Relaxed structures from a DFT study of AsH3 adsorbed on bare MgO(100)

They can include metastable forms and reference structures, such as a clean host or a free molecule. Learned potentials proposed many of the starting structures, and made any amorphous part.

A slab (AsH3Mg48O48), relaxed in r2SCAN+rVV10 with the first 32 atoms held:
100
Lattice="11.8655 0 0 0 11.8655 0 0 0 21" pbc="T T F"
O 1.464 1.476 5
O 4.431 1.476 5
O 7.397 1.476 5
O 10.364 1.476 5
Mg 2.948 2.96 5.04
Mg 5.915 2.96 5.04
Mg 8.881 2.96 5.04
Mg 11.847 2.96 5.04
O 1.464 4.442 5
O 4.431 4.442 5
O 7.397 4.442 5
O 10.364 4.442 5
Mg 2.948 5.926 5.04
Mg 5.915 5.926 5.04
Mg 8.881 5.926 5.04
Mg 11.847 5.926 5.04
O 1.464 7.408 5
O 4.431 7.408 5
O 7.397 7.408 5
O 10.364 7.408 5
Mg 2.948 8.892 5.04
Mg 5.915 8.892 5.04
Mg 8.881 8.892 5.04
Mg 11.847 8.892 5.04
O 1.464 10.375 5
O 4.431 10.375 5
O 7.397 10.375 5
O 10.364 10.375 5
Mg 2.948 11.859 5.04
Mg 5.915 11.859 5.04
Mg 8.881 11.859 5.04
Mg 11.847 11.859 5.04
Mg 1.463 1.474 7.122
Mg 4.431 1.476 7.119
Mg 7.397 1.476 7.119
Mg 10.366 1.474 7.122
O 2.949 2.96 7.119
O 5.915 2.959 7.121
O 8.88 2.96 7.12
O 11.846 2.96 7.12
Mg 1.466 4.443 7.119
Mg 4.431 4.443 7.12
Mg 7.397 4.443 7.12
Mg 10.364 4.443 7.119
O 2.948 5.926 7.12
O 5.914 5.926 7.12
O 8.881 5.925 7.121
O 11.847 5.925 7.12
Mg 1.465 7.409 7.12
Mg 4.431 7.409 7.12
Mg 7.397 7.409 7.12
Mg 10.364 7.409 7.12
O 2.949 8.891 7.119
O 5.914 8.892 7.12
O 8.88 8.891 7.119
O 11.847 8.891 7.12
Mg 1.463 10.377 7.122
Mg 4.431 10.375 7.12
Mg 7.397 10.374 7.119
Mg 10.366 10.377 7.123
O 2.949 11.858 7.12
O 5.915 11.859 7.12
O 8.88 11.859 7.12
O 11.847 11.859 7.127
O 1.469 1.482 9.236
O 4.432 1.476 9.241
O 7.397 1.476 9.242
O 10.357 1.483 9.242
Mg 2.949 2.959 9.198
Mg 5.913 2.959 9.201
Mg 8.877 2.962 9.198
Mg 11.851 2.963 9.194
O 1.465 4.444 9.241
O 4.431 4.443 9.241
O 7.397 4.443 9.241
O 10.364 4.443 9.242
Mg 2.948 5.926 9.2
Mg 5.914 5.926 9.2
Mg 8.881 5.926 9.201
Mg 11.847 5.927 9.2
O 1.464 7.408 9.241
O 4.431 7.409 9.241
O 7.397 7.409 9.241
O 10.364 7.408 9.241
Mg 2.948 8.892 9.2
Mg 5.914 8.892 9.2
Mg 8.88 8.891 9.199
Mg 11.847 8.892 9.2
O 1.469 10.371 9.238
O 4.432 10.375 9.241
O 7.396 10.375 9.241
O 10.358 10.371 9.237
Mg 2.948 11.858 9.2
Mg 5.913 11.858 9.2
Mg 8.877 11.855 9.194
Mg 11.854 11.851 9.235
As 11.21 0.692 12.106
H 11.278 2.202 12.206
H 9.705 0.677 12.271
H 11.448 0.511 13.599

A slab (AsH3Mg48O48), relaxed in r2SCAN+rVV10 with the first 32 atoms held:
100
Lattice="11.8655 0 0 0 11.8655 0 0 0 21" pbc="T T F"
O 1.464 1.476 5
O 4.431 1.476 5
O 7.397 1.476 5
O 10.364 1.476 5
Mg 2.948 2.96 5.04
Mg 5.915 2.96 5.04
Mg 8.881 2.96 5.04
Mg 11.847 2.96 5.04
O 1.464 4.442 5
O 4.431 4.442 5
O 7.397 4.442 5
O 10.364 4.442 5
Mg 2.948 5.926 5.04
Mg 5.915 5.926 5.04
Mg 8.881 5.926 5.04
Mg 11.847 5.926 5.04
O 1.464 7.408 5
O 4.431 7.408 5
O 7.397 7.408 5
O 10.364 7.408 5
Mg 2.948 8.892 5.04
Mg 5.915 8.892 5.04
Mg 8.881 8.892 5.04
Mg 11.847 8.892 5.04
O 1.464 10.375 5
O 4.431 10.375 5
O 7.397 10.375 5
O 10.364 10.375 5
Mg 2.948 11.859 5.04
Mg 5.915 11.859 5.04
Mg 8.881 11.859 5.04
Mg 11.847 11.859 5.04
Mg 1.463 1.478 7.123
Mg 4.431 1.476 7.12
Mg 7.397 1.476 7.119
Mg 10.366 1.478 7.122
O 2.949 2.959 7.12
O 5.915 2.959 7.12
O 8.88 2.959 7.12
O 11.847 2.959 7.127
Mg 1.463 4.441 7.123
Mg 4.431 4.443 7.12
Mg 7.397 4.443 7.119
Mg 10.366 4.441 7.123
O 2.949 5.926 7.12
O 5.914 5.926 7.12
O 8.88 5.926 7.119
O 11.847 5.927 7.12
Mg 1.465 7.408 7.12
Mg 4.431 7.408 7.12
Mg 7.397 7.409 7.12
Mg 10.364 7.408 7.12
O 2.948 8.892 7.12
O 5.914 8.892 7.12
O 8.881 8.892 7.12
O 11.847 8.892 7.12
Mg 1.465 10.375 7.119
Mg 4.431 10.375 7.119
Mg 7.397 10.375 7.12
Mg 10.364 10.375 7.119
O 2.949 11.857 7.119
O 5.915 11.858 7.121
O 8.88 11.858 7.12
O 11.846 11.858 7.12
O 1.469 1.47 9.237
O 4.432 1.476 9.241
O 7.397 1.476 9.242
O 10.357 1.469 9.243
Mg 2.948 2.959 9.2
Mg 5.913 2.959 9.2
Mg 8.877 2.963 9.194
Mg 11.855 2.967 9.235
O 1.469 4.447 9.238
O 4.432 4.442 9.241
O 7.396 4.443 9.241
O 10.358 4.447 9.237
Mg 2.948 5.925 9.2
Mg 5.914 5.926 9.2
Mg 8.88 5.926 9.199
Mg 11.847 5.926 9.2
O 1.464 7.41 9.241
O 4.431 7.409 9.241
O 7.397 7.409 9.241
O 10.364 7.41 9.241
Mg 2.948 8.892 9.2
Mg 5.914 8.892 9.2
Mg 8.881 8.891 9.201
Mg 11.847 8.891 9.2
O 1.465 10.374 9.241
O 4.431 10.375 9.241
O 7.397 10.375 9.241
O 10.364 10.375 9.242
Mg 2.949 11.858 9.199
Mg 5.913 11.858 9.201
Mg 8.877 11.855 9.198
Mg 11.851 11.855 9.194
As 11.178 2.313 12.106
H 9.669 2.37 12.234
H 11.206 0.807 12.262
H 11.384 2.543 13.598

A slab (AsH3Mg48O48), relaxed in r2SCAN+rVV10 with the first 32 atoms held:
100
Lattice="11.8655 0 0 0 11.8655 0 0 0 21" pbc="T T F"
O 1.464 1.476 5
O 4.431 1.476 5
O 7.397 1.476 5
O 10.364 1.476 5
Mg 2.948 2.96 5.04
Mg 5.915 2.96 5.04
Mg 8.881 2.96 5.04
Mg 11.847 2.96 5.04
O 1.464 4.442 5
O 4.431 4.442 5
O 7.397 4.442 5
O 10.364 4.442 5
Mg 2.948 5.926 5.04
Mg 5.915 5.926 5.04
Mg 8.881 5.926 5.04
Mg 11.847 5.926 5.04
O 1.464 7.408 5
O 4.431 7.408 5
O 7.397 7.408 5
O 10.364 7.408 5
Mg 2.948 8.892 5.04
Mg 5.915 8.892 5.04
Mg 8.881 8.892 5.04
Mg 11.847 8.892 5.04
O 1.464 10.375 5
O 4.431 10.375 5
O 7.397 10.375 5
O 10.364 10.375 5
Mg 2.948 11.859 5.04
Mg 5.915 11.859 5.04
Mg 8.881 11.859 5.04
Mg 11.847 11.859 5.04
Mg 1.463 1.474 7.123
Mg 4.431 1.476 7.12
Mg 7.397 1.476 7.119
Mg 10.366 1.474 7.122
O 2.949 2.96 7.119
O 5.915 2.959 7.121
O 8.88 2.96 7.12
O 11.846 2.96 7.12
Mg 1.465 4.443 7.119
Mg 4.431 4.443 7.12
Mg 7.397 4.443 7.12
Mg 10.364 4.443 7.12
O 2.948 5.926 7.12
O 5.914 5.926 7.12
O 8.881 5.925 7.121
O 11.847 5.925 7.12
Mg 1.465 7.409 7.12
Mg 4.431 7.409 7.12
Mg 7.397 7.409 7.12
Mg 10.364 7.409 7.12
O 2.948 8.891 7.119
O 5.914 8.892 7.12
O 8.88 8.891 7.119
O 11.847 8.891 7.12
Mg 1.463 10.377 7.122
Mg 4.431 10.375 7.12
Mg 7.397 10.374 7.119
Mg 10.366 10.377 7.123
O 2.949 11.858 7.12
O 5.915 11.859 7.12
O 8.88 11.859 7.12
O 11.847 11.859 7.127
O 1.469 1.482 9.237
O 4.432 1.476 9.241
O 7.397 1.476 9.242
O 10.357 1.483 9.242
Mg 2.949 2.959 9.199
Mg 5.913 2.959 9.201
Mg 8.877 2.962 9.198
Mg 11.851 2.963 9.194
O 1.465 4.444 9.241
O 4.431 4.443 9.241
O 7.397 4.443 9.241
O 10.364 4.443 9.243
Mg 2.948 5.926 9.2
Mg 5.914 5.926 9.2
Mg 8.881 5.926 9.201
Mg 11.847 5.927 9.2
O 1.464 7.408 9.241
O 4.431 7.409 9.241
O 7.397 7.409 9.241
O 10.364 7.408 9.241
Mg 2.948 8.892 9.2
Mg 5.914 8.892 9.2
Mg 8.88 8.891 9.199
Mg 11.847 8.892 9.2
O 1.469 10.371 9.238
O 4.432 10.375 9.241
O 7.396 10.375 9.241
O 10.358 10.371 9.236
Mg 2.948 11.858 9.2
Mg 5.913 11.858 9.2
Mg 8.877 11.855 9.194
Mg 11.855 11.851 9.235
As 11.182 0.651 12.107
H 9.674 0.606 12.241
H 11.221 2.158 12.248
H 11.392 0.433 13.599
